Relaxed point defects in Sr4Bi6O19 (I23)

Each is one defect in a periodic cell, named by the atoms that it adds and removes. Nearby atoms may have rearranged, and its site needn't be the most stable one. Unless it was free, the lattice is the bulk crystal's, which may come from another functional.

One interstitial Mg atom (Bi18MgO57Sr12), relaxed in r2SCAN with the lattice free:
88
Lattice="0.0491 -9.7051 0.122 0.0877 -0.1214 9.7458 -14.4163 -14.6672 14.6695" pbc="T T T"
Sr -1.255 -1.324 1.483
O -1.711 -4.874 2.235
O -0.022 -7.05 3.249
Bi 0.03 -4.953 3.352
O 0.021 -0.096 3.517
Sr -3.347 -6.399 3.639
O -2.016 -11.514 4.829
Bi 0.021 -1.677 4.927
Bi -3.178 -9.795 5.006
O -4.799 -8.441 5.036
Bi 0.083 -8.164 4.994
O -4.747 -5.014 5.024
O -1.375 -4.94 4.972
O -2.009 -8.061 5.13
Sr -3.356 -3.543 6.338
O 0.073 -9.747 6.408
Sr -6.177 -6.369 6.437
Bi 0.01 -4.877 6.586
O -0.157 -2.784 6.665
O -6.506 -9.863 7.121
O -3.024 -9.924 7.091
O -1.682 -4.95 7.771
O -4.664 -7.725 8.092
O -4.71 -11.906 8.193
Bi -4.752 -9.814 8.247
O -4.727 -4.913 8.433
Sr -1.202 -8.451 8.505
O -6.782 -16.333 9.655
Bi -7.976 -14.623 9.751
Bi -4.738 -6.53 9.802
O 0.054 -6.337 9.779
Bi -4.732 -13.002 9.945
O -6.86 -12.861 9.867
O -3.322 -9.785 9.862
O -6.088 -9.742 9.884
O -2.667 -6.666 9.902
Bi -1.517 -4.931 9.877
O -2.677 -3.203 9.921
O -9.17 -10.331 10.408
Sr -8.148 -17.785 11.276
O -4.797 -14.615 11.314
Bi -4.685 -9.727 11.473
O -4.838 -7.633 11.565
O -4.849 -11.825 11.655
O -7.866 -14.762 11.858
O -11.32 -14.637 11.907
Bi -8.076 -11.331 11.895
O -6.453 -9.668 12.601
O -2.978 -9.673 12.65
O -9.635 -12.575 12.911
O -9.583 -16.785 13.061
Bi -9.583 -14.659 13.073
O -9.359 -9.897 13.146
Sr -12.954 -16.145 13.349
Sr -5.979 -13.521 13.532
O -11.64 -21.173 14.414
O -7.528 -11.576 14.521
O -8.152 -14.614 14.63
Bi -12.776 -19.549 14.739
Bi -9.438 -18.062 14.741
O -10.981 -14.724 14.658
O -14.318 -14.65 14.697
Mg -9.676 -11.454 14.711
O -4.69 -11.311 14.708
O -7.399 -8.154 14.736
O -14.387 -18.117 14.848
Bi -6.351 -9.947 14.762
O -11.583 -17.835 14.938
Sr -12.796 -13.189 15.968
O -9.57 -19.544 16.163
Bi -9.542 -14.629 16.259
O -9.386 -16.7 16.362
O -9.859 -12.638 16.356
O -12.684 -19.742 16.84
O -7.775 -14.531 17.426
O -11.268 -14.993 17.481
Sr -11.312 -17.732 17.636
O -14.18 -17.52 17.869
Sr -8.357 -11.386 17.901
O -9.517 -13.398 19.548
O -12.283 -13.047 19.49
O -13.031 -19.59 19.645
O -9.481 -16.173 19.552
Bi -11.125 -14.779 19.564
O -12.303 -16.491 19.682
O -14.155 -21.64 21.394
Sr -11.281 -21.161 21.427
O -12.692 -19.286 22.401
